Relaxed structures from a DFT study of one Sn atom on free-standing graphene with a divacancy whose 4 rim atoms are replaced by N and O in turn

They can include metastable forms and reference structures, such as a clean host or a free molecule. Learned potentials proposed many of the starting structures, and made any amorphous part.

A slab (C66N2O2Sn), relaxed in r2SCAN+rVV10:
71
Lattice="14.7285 0 0 -7.3642 12.7552 0 0 0 14" pbc="T T F"
C 4.295 6.019 6.233
C 3.067 6.737 6.232
C 3.056 8.147 6.249
C 3.072 2.512 6.318
C 5.525 2.479 6.346
C 0.628 3.942 6.329
C 3.072 3.919 6.259
C 5.528 3.894 6.3
C 1.854 4.637 6.265
C 4.306 4.609 6.252
C 6.76 4.591 6.326
C 1.838 6.046 6.258
C 6.751 6.001 6.308
C 5.524 6.71 6.258
C 0.611 6.755 6.307
C 5.507 8.119 6.264
C 0.601 8.165 6.324
C 4.289 8.837 6.256
C 6.733 8.813 6.329
C 1.833 8.862 6.296
C 4.289 10.244 6.315
C 1.836 10.277 6.343
C 9.232 0.345 6.42
C 4.251 0.368 6.428
C 6.742 0.354 6.402
C 1.842 1.809 6.386
C 4.29 1.791 6.364
C 6.761 1.768 6.385
C 9.242 1.757 6.44
C 7.999 2.467 6.403
C 0.661 2.559 6.37
C -1.816 3.902 6.443
C 7.992 3.88 6.385
C -0.6 4.644 6.379
C 9.221 4.587 6.417
C 11.67 4.603 6.444
C -3.067 6.025 6.431
C -0.616 6.044 6.363
C 9.212 6.002 6.408
C 7.978 6.712 6.364
C 10.429 6.73 6.431
C -1.851 6.754 6.407
C 7.962 8.112 6.38
C -4.309 8.153 6.444
C -1.859 8.169 6.415
C -0.631 8.875 6.383
C 9.177 8.854 6.443
C 6.7 10.197 6.37
C -0.638 10.289 6.401
C 5.52 10.947 6.385
C -1.881 10.999 6.439
C 0.601 10.988 6.383
C 3.072 10.965 6.361
C -1.87 12.41 6.421
C 0.619 12.402 6.402
C 3.11 12.388 6.426
C 11.734 0.287 6.497
N 1.807 0.442 6.537
C 11.75 1.728 6.505
O -0.549 1.848 6.505
C 10.488 2.449 6.472
C 12.925 2.513 6.487
C 10.461 3.872 6.452
C -3.1 8.883 6.451
C -5.564 10.243 6.488
C -3.127 10.307 6.471
O 7.911 10.908 6.507
C -4.389 11.028 6.506
N 5.554 12.314 6.535
C -4.373 12.469 6.499
Sn -0.002 0 7.768

A slab (C66N2O2Sn), relaxed in r2SCAN+rVV10:
71
Lattice="14.7285 0 0 -7.3642 12.7552 0 0 0 14" pbc="T T F"
O -5.885 10.611 5.889
Sn 7.405 12.139 6.474
C -5.317 10.204 6.953
C 9.227 8.839 7.426
C 7.971 8.196 7.546
N 1.829 0.361 7.602
C -4.293 11.006 7.558
C -4.344 12.438 7.637
C 1.813 1.74 7.748
C 7.969 6.772 7.71
C -4.301 8.146 7.695
C 6.723 8.95 7.66
C 6.662 10.366 7.675
C 4.267 0.371 7.812
O -0.603 1.832 7.821
C 4.278 1.786 7.835
C 0.607 2.497 7.827
C 3.038 2.484 7.817
C 6.743 4.631 7.85
C 9.198 4.61 7.84
C 9.194 6.037 7.767
C 6.742 6.051 7.802
C 10.423 6.732 7.797
C 5.512 8.187 7.848
C -3.078 8.866 7.809
C -3.09 10.293 7.826
C 11.712 1.744 7.918
C 6.738 1.783 7.926
C 5.51 2.495 7.881
C 7.979 2.49 7.922
C 10.457 2.467 7.923
C 12.911 2.486 7.871
C -1.839 3.897 7.889
C 0.613 3.896 7.892
C 3.053 3.901 7.881
C 5.515 3.918 7.874
C 7.973 3.91 7.863
C 10.432 3.888 7.88
C -0.619 4.613 7.914
C 1.834 4.609 7.913
C 4.288 4.618 7.891
C 11.655 4.599 7.886
C -3.077 6.02 7.88
C 4.288 6.039 7.915
C -1.858 6.731 7.926
C 5.513 6.76 7.851
C -1.864 8.156 7.933
C 5.42 10.976 7.938
N 5.427 12.34 7.908
C -1.874 12.414 7.921
C 11.67 0.293 7.977
C 6.723 0.367 7.974
C 9.185 0.356 8.037
C 9.21 1.778 7.962
C -0.628 6.021 7.955
C 1.824 6.026 7.973
C 0.599 6.733 8
C 3.05 6.734 7.979
C 3.041 8.143 8.04
C -0.639 8.862 8.026
C 4.267 8.853 7.999
C -0.65 10.279 8.041
C -1.873 10.992 7.961
C 0.588 12.41 8.045
C 0.589 8.147 8.053
C 1.811 8.853 8.088
C 1.791 10.272 8.111
C 4.223 10.258 8.059
C 0.576 10.989 8.082
C 3.013 10.977 8.108
C 3.036 12.391 8.069

A slab (C66N2O2), relaxed in r2SCAN+rVV10:
70
Lattice="14.7285 0 0 -7.3642 12.7552 0 0 0 14" pbc="T T F"
C 9.225 0.34 7.011
C 11.736 0.271 7.009
N 1.84 0.406 7.006
C 4.275 0.378 7.01
C 6.744 0.355 7.011
C 11.753 1.732 6.996
O -0.576 1.843 6.999
C 1.842 1.754 7.012
C 4.293 1.788 7.015
C 6.762 1.772 7.009
C 9.245 1.762 7
C 0.616 2.509 7.008
C 3.062 2.498 7.018
C 5.534 2.486 7.013
C 8.007 2.472 7
C 10.494 2.45 6.991
C 12.945 2.488 6.993
C -1.819 3.902 6.986
C 0.626 3.903 7.009
C 3.072 3.909 7.022
C 5.532 3.901 7.013
C 7.996 3.888 6.992
C 10.46 3.874 6.978
C -0.607 4.624 6.996
C 1.851 4.616 7.019
C 4.304 4.61 7.021
C 6.762 4.602 7.001
C 9.224 4.589 6.979
C 11.672 4.601 6.976
C -3.067 6.023 6.972
C -0.618 6.033 6.996
C 1.838 6.03 7.021
C 4.297 6.023 7.023
C 6.752 6.014 7
C 9.214 6.013 6.974
C -1.852 6.743 6.983
C 0.609 6.742 7.011
C 3.065 6.733 7.028
C 5.524 6.726 7.015
C 7.98 6.723 6.986
C 10.429 6.733 6.97
C 3.057 8.146 7.03
C 5.51 8.14 7.018
C 7.969 8.132 6.989
C -4.31 8.155 6.975
C -1.862 8.167 6.988
C 0.6 8.154 7.015
C 4.289 8.847 7.028
C -3.098 8.882 6.983
C -0.635 8.867 7.004
C 1.829 8.855 7.026
C 6.736 8.853 7.006
C 9.181 8.854 6.983
C 6.746 10.247 7.009
C -5.583 10.268 6.992
C -3.133 10.306 6.993
C -0.646 10.284 7.009
C 1.828 10.27 7.026
C 4.299 10.258 7.027
O 7.938 10.912 6.998
C -4.392 11.024 6.995
C -1.884 10.994 7.003
C 0.599 10.984 7.018
C 3.068 10.967 7.026
C 5.519 11.002 7.017
N 5.521 12.349 7.01
C -1.863 12.416 7.009
C 0.618 12.401 7.014
C 3.087 12.378 7.016
C -4.374 12.485 7.004
